Relaxed point defects in AgIn5Te8 (C2)

Each is one defect in a periodic cell, named by the atoms that it adds and removes. Nearby atoms may have rearranged, and its site needn't be the most stable one. Unless it was free, the lattice is the bulk crystal's, which may come from another functional.

Ag in place of one Te atom (Ag5In20Te31, charge -1), relaxed in r2SCAN+rVV10:
56
Lattice="-8.844 0 8.8403 8.8722 0 8.887 -8.8581 12.4592 -0.0234" pbc="T T T"
Ag -4.365 6.192 0.232
In -6.856 9.596 1.638
Te 0.343 1.491 2.174
In -1.989 3.025 2.155
Te -4.346 8.115 2.181
Te -6.646 4.57 4.212
Te -11.047 10.763 4.219
In -4.458 6.438 4.346
In -4.534 12.335 4.329
In -4.419 0.041 4.433
In 0.078 0.036 4.523
Te -6.711 10.585 4.52
Te -2.246 4.551 4.61
Te -4.151 1.849 6.541
Te 4.599 1.594 6.597
Te -8.707 7.909 6.644
Te -0.253 1.697 6.703
In -6.698 3.118 6.66
In 2.145 3.076 6.701
Te -4.651 7.889 6.717
Te 0.173 7.875 6.736
In -2.309 9.346 6.701
In -11.126 9.444 6.757
In -13.749 12.18 8.475
Te -11.098 4.47 8.627
Te -6.678 10.821 8.634
Te -2.302 4.447 8.655
In -8.851 6.085 8.842
In -4.3 12.264 8.833
In -0.031 6.001 8.943
Ag -4.401 6.249 8.934
Ag -0.01 0.083 8.973
Te -1.911 10.84 9.001
Ag -16.71 11.963 8.964
Te -6.582 4.517 9.09
Te 2.291 4.481 9.105
Te -11.143 10.932 9.054
Te -4.607 1.549 10.939
Te 4.349 1.667 11.012
Te -9.081 7.95 11.018
In -6.589 9.366 11
In -2.217 3.062 11.082
Te -0.327 7.808 11.074
Te -4.185 8.004 11.066
Te 0.238 1.752 11.186
Te -6.599 4.54 13.05
Te -11.018 10.74 13.048
In -8.845 6.231 13.246
In -0.09 6.168 13.302
In -4.5 6.442 13.321
In -0.055 0.161 13.423
Te -6.671 10.799 13.518
Te -2.377 4.519 13.598
Te -4.608 7.902 15.745
Te 0.01 1.396 15.897
Ag -6.401 9.976 16.525

Ag in place of one Te atom (Ag5In20Te31, charge -3), relaxed in r2SCAN+rVV10:
56
Lattice="-8.844 0 8.8403 8.8722 0 8.887 -8.8581 12.4592 -0.0234" pbc="T T T"
Te 0.193 1.717 2.218
In -2.176 3.189 2.222
Te -4.213 7.901 2.161
In -6.616 9.272 2.177
Te -6.539 4.622 4.235
Te -11.063 10.683 4.175
In -0.071 0.097 4.444
In -4.309 6.431 4.524
Te -6.73 10.741 4.631
Te -2.152 4.615 4.66
Te -4.258 1.599 6.579
Te 4.594 1.628 6.639
In -6.7 3.088 6.637
Te -8.777 7.898 6.648
In -11.303 9.297 6.647
Te -0.259 1.677 6.694
In 2.152 3.105 6.671
Te -4.365 8.108 6.699
In -1.684 9.283 6.846
In 0.236 6.375 8.357
Te -11.114 4.476 8.585
Te -2.151 4.656 8.571
Te -15.65 10.702 8.61
Te -6.734 10.74 8.667
In -8.845 6.055 8.834
Ag -4.396 6.292 8.781
In -13.328 12.274 8.766
Ag -8.943 12.426 8.842
Ag 8.782 0.032 8.927
Ag 4.387 6.131 8.934
In -4.475 12.35 8.878
Te -6.534 4.521 9.014
Te 2.243 4.393 9.116
Te -11.092 10.665 9.061
Te -2.247 10.812 9.229
Te -4.514 1.685 10.938
In -2.03 3.201 10.896
Te 0.282 1.658 11.04
Te -9.023 7.761 11.035
Te -0.144 7.816 10.976
In -6.631 9.23 11.008
Te 4.166 1.774 11.056
Te -4.197 7.89 11.066
Te -6.559 4.356 12.97
Te -11.097 10.734 13.133
In -4.464 6.201 13.243
In -4.553 12.324 13.169
In -13.304 12.42 13.179
In -0.095 0.062 13.263
In 0.018 6.251 13.257
Te -2.188 4.483 13.48
Te -6.839 10.58 13.562
In -8.574 6.459 13.689
Te -0.21 1.668 15.528
Te -4.808 7.767 15.538
Ag -7.952 8.456 15.479

Ag in place of one Te atom (Ag5In20Te31, charge -2, atomic moments summing to 0.6 μB), relaxed in r2SCAN+rVV10:
56
Lattice="-8.844 0 8.8403 8.8722 0 8.887 -8.8581 12.4592 -0.0234" pbc="T T T"
Te -4.219 7.905 2.15
Te 0.253 1.695 2.23
In -2.101 3.183 2.248
In -6.633 9.255 2.178
Te -6.563 4.585 4.218
Te -11.069 10.675 4.163
In -4.448 12.402 4.359
In -0.039 0.067 4.452
In -4.354 6.406 4.485
Te -6.701 10.706 4.641
Te -2.139 4.662 4.678
Te -4.258 1.627 6.606
Te 4.574 1.652 6.625
In -6.715 3.102 6.649
Te -8.803 7.885 6.648
In -11.33 9.289 6.647
Te -0.293 1.662 6.683
In 2.1 3.111 6.706
Te -4.347 8.062 6.688
In -1.702 9.199 6.703
In 0.24 6.385 8.496
Te -11.102 4.461 8.609
Te -2.123 4.635 8.591
Te -15.706 10.686 8.601
Te -6.716 10.762 8.629
In -8.838 6.05 8.837
Ag -4.361 6.263 8.787
In -13.366 12.262 8.761
In -4.411 12.306 8.819
Ag -8.939 12.427 8.842
Ag 8.763 0.072 8.931
Ag 4.398 6.102 8.95
Te -6.525 4.527 9.027
Te -11.108 10.684 9.044
Te -2.169 10.729 9.113
Te 2.244 4.385 9.153
In -2.06 3.167 10.913
Te -4.565 1.664 10.966
Te 0.288 1.674 11.026
Te -9.04 7.863 10.959
In -6.601 9.266 10.97
Te 4.278 1.696 11.06
Te -0.185 7.835 11.056
Te -4.195 7.891 11.051
Te -6.701 4.503 13.056
Te -11.042 10.744 13.065
In -4.49 6.223 13.234
In -4.482 12.356 13.222
In -0.045 0.094 13.258
In -0.015 6.196 13.285
Te -2.25 4.464 13.491
Te -6.764 10.637 13.516
In -8.71 6.642 13.619
Te -0.224 1.684 15.521
Te -4.835 7.745 15.559
Ag -7.86 8.415 15.57

Ag in place of one In atom (Ag5In19Te32, charge -2), relaxed in r2SCAN+rVV10:
56
Lattice="-8.844 0 8.8403 8.8722 0 8.887 -8.8581 12.4592 -0.0234" pbc="T T T"
Ag -0.006 0.009 0.007
Te 0.241 1.706 2.17
Te -4.153 7.898 2.178
In -6.519 9.319 2.151
In -2.113 3.195 2.251
Te -6.594 4.535 4.192
Te -11.022 10.762 4.207
In 0.02 0.145 4.427
Ag 0.008 6.157 4.435
In -4.323 6.288 4.432
In -4.412 12.423 4.427
Te -6.675 10.741 4.647
Te -2.222 4.489 4.714
In 2.13 3.19 6.604
Te -8.691 7.888 6.647
Te -4.693 7.922 6.641
Te 0.186 7.894 6.617
Te -4.254 1.665 6.654
Te -0.23 1.701 6.685
Te 4.598 1.668 6.685
In -6.736 3.121 6.67
In -11.178 9.31 6.677
In -2.253 9.25 6.723
Te -11.092 4.513 8.63
Te -2.257 4.532 8.636
Te -15.545 10.734 8.6
Te -6.682 10.743 8.625
In 0.023 6.133 8.771
In -13.263 12.289 8.824
In -4.409 12.293 8.848
Ag 0.003 0.004 8.852
In -8.844 6.129 8.934
Ag 4.436 6.226 8.87
Ag -4.43 6.267 8.853
Te -6.577 4.507 9.075
Te 2.26 4.499 9.074
Te -10.999 10.71 9.079
Te -2.147 10.729 9.094
Te -4.56 1.668 11.038
Te 0.273 1.686 11.037
Te 4.29 1.674 11.049
In -2.088 3.138 11.033
In -6.569 9.261 10.988
Te -9 7.889 11.085
Te -4.135 7.929 11.054
Te -0.129 7.894 11.053
Te -6.589 4.515 13
Te -11.01 10.738 13.078
In 0.035 0.101 13.289
In 0.019 6.194 13.293
In -4.47 6.294 13.268
In -4.429 12.425 13.266
Te -2.223 4.513 13.54
Te -6.656 10.715 13.497
Te -0.234 1.68 15.541
Te -4.683 7.903 15.519

In in place of one Te atom (Ag4In21Te31, charge +3), relaxed in r2SCAN+rVV10:
56
Lattice="-8.844 0 8.8403 8.8722 0 8.887 -8.8581 12.4592 -0.0234" pbc="T T T"
Ag -4.449 6.197 0.074
In -2.066 3.139 2.116
Te -4.174 7.996 2.142
In -6.611 9.304 2.175
Te -6.591 4.567 4.091
Te -10.969 10.668 4.27
In -0.026 6.247 4.431
In -4.402 6.393 4.381
In -4.432 12.395 4.443
Te -2.234 4.506 4.609
Te -6.525 10.539 4.774
In -8.802 11.984 5.487
In -6.684 3.127 6.52
Te -4.238 1.671 6.631
Te -0.371 1.936 6.611
Te -8.728 7.891 6.615
Te 4.596 1.694 6.653
In 2.15 3.141 6.714
Te -4.622 7.83 6.738
Te 0.197 7.914 6.684
In -11.305 9.158 6.703
In -2.287 9.344 6.741
Te -11.098 4.521 8.564
Te -2.242 4.479 8.594
Te -6.652 10.727 8.59
Ag -8.861 12.435 8.567
Te -15.606 10.86 8.695
In -8.851 6.124 8.834
In -13.234 12.293 8.79
In -4.408 12.333 8.828
In 0.05 6.056 8.861
Te -6.522 4.533 8.985
Ag -4.229 6.303 8.979
Te -10.989 10.699 9.019
Te -2.093 10.828 9.128
Te 2.293 4.441 9.159
In -7.886 2.217 10.37
Te 0.217 1.544 10.943
Te -4.652 1.626 11.029
In -2.079 3.11 11.004
Te -9.044 7.932 11.015
Te -0.214 7.906 11.022
In -6.58 9.385 11.036
Te 4.368 1.656 11.087
Te -4.166 8.028 11.086
Te -6.677 4.477 13.002
Te -11 10.747 13.086
In -4.463 6.32 13.227
In 0.046 0.097 13.309
In -0.015 6.189 13.25
In -4.371 12.372 13.298
Te -2.271 4.504 13.485
Te -6.643 10.727 13.562
Te -0.275 1.853 15.474
Te -4.817 7.784 15.57
Ag 0.022 0.117 17.534

In in place of one Te atom (Ag4In21Te31, charge -1), loosely relaxed in r2SCAN+rVV10:
56
Lattice="-8.844 0 8.8403 8.8722 0 8.887 -8.8581 12.4592 -0.0234" pbc="T T T"
Te -4.19 7.913 2.143
Te 0.238 1.688 2.207
In -2.115 3.163 2.226
In -6.581 9.299 2.195
Te -6.52 4.597 4.225
Te -11.07 10.688 4.183
In -0.049 0.103 4.453
In -4.302 6.429 4.481
Te -2.115 4.627 4.664
Te -6.697 10.751 4.656
Te -4.258 1.615 6.615
Te 4.583 1.683 6.647
In -6.714 3.091 6.641
Te -8.777 7.902 6.634
Te -0.291 1.689 6.694
In 2.104 3.12 6.685
Te -4.438 8.068 6.692
In 0.435 8.098 6.727
In -11.321 9.273 6.651
In -1.988 9.532 6.734
Te -11.108 4.473 8.604
Te -2.124 4.654 8.611
Te -15.665 10.669 8.595
Te -6.733 10.76 8.607
In -8.827 6.032 8.795
In 0.282 6.192 8.778
Ag -4.373 6.285 8.801
In -13.342 12.25 8.771
Ag -8.943 12.431 8.833
Ag 8.812 0.03 8.906
Ag 4.402 6.147 8.92
In -4.498 12.38 8.862
Te -6.512 4.525 9.016
Te -11.089 10.67 9.045
Te 2.331 4.325 9.182
Te -2.249 10.841 9.199
Te -4.551 1.682 10.933
In -2.048 3.16 10.933
Te -9.015 7.848 10.932
Te 0.29 1.674 11.013
In -6.575 9.282 10.956
Te 4.241 1.71 11.125
Te -4.171 7.909 11.051
Te -0.156 7.876 11.102
Te -6.548 4.372 12.963
Te -11.086 10.815 13.009
In -4.468 0.018 13.226
In -4.438 6.231 13.232
In -4.477 12.347 13.248
In -0.044 0.125 13.258
In 0.03 6.183 13.3
In -8.586 6.365 13.351
Te -2.206 4.466 13.502
Te -6.77 10.667 13.488
Te -0.226 1.685 15.534
Te -4.836 7.763 15.532

In in place of one Te atom (Ag4In21Te31, charge -3), relaxed in r2SCAN+rVV10:
56
Lattice="-8.844 0 8.8403 8.8722 0 8.887 -8.8581 12.4592 -0.0234" pbc="T T T"
Ag -4.374 6.144 0.048
In -1.999 3.179 2.093
Te 0.335 1.685 2.208
Te -4.18 7.866 2.209
In -6.529 9.331 2.283
Te -6.592 4.515 4.215
Te -11.004 10.758 4.163
In -8.829 6.211 4.418
In -0.05 0.124 4.465
In -4.365 6.305 4.498
In 0.05 6.301 4.533
Te -2.196 4.472 4.619
Te -6.645 10.846 4.704
Te -4.296 1.506 6.46
Te -8.67 7.952 6.609
In 0.201 8.172 6.561
In -11.187 9.359 6.59
Te -0.266 1.692 6.734
Te 4.567 1.71 6.657
In -6.679 2.994 6.65
In 2.102 3.157 6.702
Te -4.772 7.941 6.68
In -2.305 9.307 6.679
Te -10.979 4.544 8.512
Te -2.043 4.716 8.646
In 0.34 6.363 8.678
Te -15.586 10.749 8.735
In -13.285 12.327 8.722
In -8.712 6.094 8.754
Te -6.69 10.752 8.825
Ag -4.337 6.278 8.853
Ag -8.919 12.423 8.867
In -4.475 12.441 8.927
Ag -0.086 12.457 8.918
Te -6.483 4.48 9.008
Te -11.078 10.677 9.046
Te -2.291 10.792 9.096
Te 2.311 4.441 9.155
Te -4.456 1.768 10.902
In -1.914 3.148 10.932
Te -9.017 7.817 10.923
Te 4.38 1.935 10.965
Te 0.365 1.545 11.138
Te -4.194 7.933 11.089
Te -0.104 7.906 11.093
In -6.611 9.315 11.239
In -4.834 12.149 12.911
Te -6.568 4.447 13.01
Te -11.19 10.801 13.004
In -4.447 0.118 13.195
In -4.415 6.262 13.273
In -8.88 12.368 13.355
Te -2.183 4.479 13.486
Te -7.067 10.198 13.951
Te -0.232 1.634 15.546
Te -4.638 7.808 15.565

In in place of one Te atom (Ag4In21Te31, charge +2, atomic moments summing to 0.6 μB), loosely relaxed in r2SCAN+rVV10:
56
Lattice="-8.844 0 8.8403 8.8722 0 8.887 -8.8581 12.4592 -0.0234" pbc="T T T"
Ag -4.488 6.238 0.061
In -1.799 3.069 2.167
Te -4.184 8.001 2.159
In -6.616 9.309 2.158
Te -6.602 4.578 4.115
Te -10.973 10.692 4.283
In -0.052 6.239 4.442
In -4.41 6.412 4.407
In -13.239 12.426 4.385
In -4.412 12.407 4.462
Te -2.273 4.554 4.63
Te -6.527 10.565 4.752
In -8.804 11.986 5.526
Te -4.269 1.684 6.649
Te -0.384 1.973 6.573
In -6.719 3.149 6.553
Te -8.744 7.901 6.633
Te 4.58 1.705 6.675
In 2.142 3.172 6.715
Te 0.176 7.918 6.691
In -11.318 9.17 6.704
In -2.308 9.342 6.749
Te -4.658 7.86 6.754
Ag -0.004 0.003 8.55
Te -11.159 4.529 8.627
Te -2.261 4.482 8.611
Te -15.516 10.735 8.601
Te -6.635 10.767 8.607
In -8.919 6.103 8.84
In -13.235 12.299 8.807
In 0.021 6.062 8.866
In -4.388 12.373 8.889
Te -6.592 4.517 9.029
Ag -4.294 6.27 8.962
Te -10.974 10.714 9.016
Te -2.093 10.819 9.129
Te 2.274 4.462 9.167
In -7.884 1.988 10.267
Te 0.255 1.558 10.91
In -2.051 3.103 11.011
Te -9.039 7.936 11.026
Te -0.224 7.911 11.036
In -6.578 9.378 11.033
Te -4.597 1.631 11.054
Te 4.463 1.723 11.099
Te -4.171 8.007 11.069
Te -6.684 4.484 13.004
Te -10.995 10.745 13.092
In -4.465 6.308 13.222
In 0.052 0.108 13.265
In -0.025 6.196 13.272
Te -2.27 4.497 13.496
Te -6.628 10.752 13.542
Te -0.292 1.829 15.448
Te -4.829 7.803 15.537
Ag -8.774 12.427 17.365

In in place of one Te atom (Ag4In21Te31, charge -2, atomic moments summing to 0.6 μB), relaxed in r2SCAN+rVV10:
56
Lattice="-8.844 0 8.8403 8.8722 0 8.887 -8.8581 12.4592 -0.0234" pbc="T T T"
Te 0.231 1.704 2.197
In -2.134 3.163 2.192
Te -4.195 7.892 2.154
In -6.573 9.302 2.193
Te -6.567 4.57 4.217
Te -11.046 10.71 4.188
In -0.037 0.107 4.436
In -4.349 6.388 4.481
Te -2.193 4.557 4.653
Te -6.691 10.761 4.654
Te -4.249 1.616 6.598
Te 4.579 1.678 6.649
In -6.705 3.076 6.649
Te -8.704 7.889 6.642
In -11.229 9.286 6.648
Te -0.274 1.681 6.688
In 2.109 3.131 6.67
Te -4.571 8.032 6.676
In 0.571 8.277 6.657
In -2.035 9.345 6.732
Te -11.087 4.492 8.584
Te -2.127 4.647 8.616
In 0.264 6.261 8.625
Te -15.618 10.741 8.639
Te -6.727 10.753 8.662
In -8.804 6.041 8.812
Ag -4.374 6.28 8.802
In -13.299 12.292 8.786
Ag -8.939 12.433 8.838
Ag 8.786 0.031 8.908
Ag 4.41 6.152 8.899
In -4.486 12.373 8.869
Te -6.514 4.499 9.034
Te 2.301 4.368 9.149
Te -11.073 10.67 9.058
Te -2.256 10.811 9.147
In -2.035 3.165 10.942
Te -4.529 1.701 10.968
Te 0.294 1.653 11.039
Te -9.016 7.823 10.96
In -6.592 9.273 11.019
Te 4.231 1.763 11.062
Te -4.178 7.911 11.051
Te -0.136 7.866 11.055
Te -6.582 4.422 12.979
Te -11.092 10.782 13.03
In -4.44 0.005 13.234
In -4.453 6.254 13.247
In -4.522 12.343 13.194
In -0.033 0.065 13.276
In 0.016 6.207 13.285
Te -2.216 4.485 13.502
In -8.709 6.369 13.47
Te -6.782 10.583 13.599
Te -0.224 1.674 15.523
Te -4.745 7.818 15.534

In in place of one Ag atom (Ag3In21Te32, charge +2), relaxed in r2SCAN+rVV10:
56
Lattice="-8.844 0 8.8403 8.8722 0 8.887 -8.8581 12.4592 -0.0234" pbc="T T T"
Te -4.154 7.925 2.147
Te 0.238 1.681 2.224
In -2.173 3.181 2.151
In -6.552 9.278 2.229
Te -6.602 4.524 4.182
Te -11.034 10.72 4.175
In 0.009 6.194 4.414
In -4.409 6.354 4.413
In -4.427 12.418 4.412
In 0.008 0.032 4.51
Te -2.239 4.5 4.674
Te -6.654 10.705 4.694
Te -4.245 1.681 6.627
Te -8.672 7.905 6.642
In -2.288 9.266 6.613
Te -0.277 1.701 6.67
Te 4.608 1.687 6.658
In 2.109 3.117 6.709
In -6.678 3.176 6.682
Te -4.691 7.918 6.68
Te 0.2 7.891 6.664
In -11.17 9.307 6.667
Te -11.113 4.514 8.572
Te -2.266 4.506 8.603
Te -15.514 10.738 8.615
Te -6.692 10.741 8.623
In -8.841 6.081 8.839
Ag -4.43 6.224 8.845
In -13.199 12.372 8.832
In -4.479 12.367 8.836
Ag 0.003 0.028 8.865
In 0.015 6.049 8.859
Ag 4.43 6.225 8.879
Te -6.581 4.492 9.113
Te 2.286 4.488 9.122
Te -11.003 10.724 9.065
Te -2.177 10.714 9.078
Te 0.302 1.716 11.042
In -2.084 3.126 11.008
Te -9.017 7.913 11.024
Te -4.144 7.912 11.011
Te -0.163 7.896 11.048
In -6.521 9.318 11.012
Te -4.58 1.692 11.052
Te 4.269 1.685 11.078
Te -11.019 10.734 13.02
Te -6.578 4.52 13.059
In 0.05 0.043 13.205
In 0.003 6.195 13.301
In -4.401 6.358 13.281
In -4.416 12.401 13.275
Te -2.237 4.501 13.521
Te -6.649 10.699 13.531
Te -0.23 1.689 15.49
Te -4.682 7.909 15.546
In 0.016 0.015 17.719

One interstitial Ag atom (Ag9In40Te64, charge +1), relaxed in r2SCAN+rVV10:
113
Lattice="-8.844 12.4592 8.8403 8.844 12.4592 -8.8403 -8.8722 12.4592 -8.887" pbc="T T T"
Te -2.176 23.185 -13.541
In -0.077 18.695 -13.271
Te -4.725 20.378 -11.057
Te -4.277 26.582 -11.085
Te 0.145 20.382 -11.037
In -2.348 21.792 -11.043
In 2.089 15.494 -10.882
Te -2.292 16.966 -9.094
Te -6.703 23.148 -9.134
Ag -8.864 12.483 -8.885
Ag -0.003 12.472 -8.859
In -0.019 18.53 -8.852
Ag -4.446 18.715 -8.872
In -4.431 24.702 -8.944
Te -6.507 29.64 -8.927
Te -6.588 16.962 -8.652
Te 2.269 16.989 -8.557
Te -2.147 23.186 -8.646
Te -8.857 26.355 -6.796
Te -4.591 14.126 -6.686
Te 4.271 14.131 -6.656
Te -8.572 14.154 -6.707
Te 0.282 14.156 -6.688
In -10.952 15.561 -6.718
In -2.103 15.558 -6.696
Te -9.02 20.354 -6.695
Te -4.147 20.383 -6.692
Te -0.167 20.372 -6.667
In -6.532 21.772 -6.715
Te -4.412 26.481 -6.686
Ag -6.723 28.033 -6.736
In -11.056 28.063 -6.702
Te -9.012 32.819 -6.696
Te -2.173 10.725 -4.685
Te -6.595 16.96 -4.697
Te 2.259 16.978 -4.711
Te -11.025 23.183 -4.695
Te -2.161 23.185 -4.672
In -4.428 12.408 -4.452
In -8.854 12.578 -4.46
In 0.001 12.557 -4.461
In -8.851 18.634 -4.459
In -13.277 18.812 -4.473
In -13.29 24.86 -4.463
In 4.416 6.35 -4.421
In -4.341 6.4 -4.439
In 4.439 12.396 -4.44
In -0.004 18.646 -4.44
In -4.431 18.807 -4.444
In -4.418 24.831 -4.383
In -8.853 24.992 -4.374
Te -6.599 29.54 -4.436
Te -6.684 10.731 -4.209
Te 2.177 10.728 -4.188
Te -11.114 16.965 -4.22
Te -2.257 16.968 -4.202
Te -6.678 23.172 -4.205
Te -11.121 29.417 -4.201
In 2.095 15.508 -2.269
In 2.096 3.103 -2.164
Te -4.718 7.929 -2.189
Te 0.162 7.9 -2.194
In -2.332 9.321 -2.195
Te -9.137 14.15 -2.211
Te -4.27 14.119 -2.211
Te -0.307 14.165 -2.223
In -6.757 15.562 -2.199
Te -13.563 20.422 -2.247
Te -8.682 20.362 -2.228
Te -4.713 20.379 -2.193
Te 0.154 20.377 -2.208
In -11.168 21.792 -2.202
In -2.336 21.792 -2.179
Te -13.132 26.585 -2.234
Te -9.167 26.627 -2.189
Te -4.254 26.584 -2.183
Te -11.078 16.942 -0.284
Te -2.27 16.935 -0.251
Te -15.559 23.193 -0.277
Te -2.282 4.505 -0.229
Te -6.714 10.728 -0.248
Ag -0.026 12.341 -0.215
Te -6.695 23.19 -0.247
Ag -13.073 18.816 -0.075
In 0.004 6.056 -0.004
Ag -4.423 6.261 -0.008
In -4.432 12.283 -0.024
Ag -8.852 12.487 -0.027
In -8.811 18.534 -0.034
In -0.055 18.562 -0.023
Ag -4.412 18.708 -0.017
In -13.276 24.75 -0.04
In -4.41 24.735 0.012
Te -2.181 10.681 0.22
Te -6.554 16.953 0.206
Te -10.996 23.189 0.198
Te -2.131 23.183 0.224
In -10.847 15.625 2.148
Te -12.977 20.41 2.144
In -15.369 21.813 2.129
Te -4.135 7.932 2.168
In -6.518 9.337 2.156
Te -8.528 14.137 2.161
Te -4.623 14.112 2.183
Te -8.997 20.353 2.168
Te -4.121 20.373 2.167
In -6.504 21.784 2.152
Te -6.579 16.95 4.17
In -8.838 12.578 4.418
In -8.816 18.646 4.411
Te -6.675 10.728 4.658
Te -11.08 16.962 4.658
Te -9.131 14.155 6.662
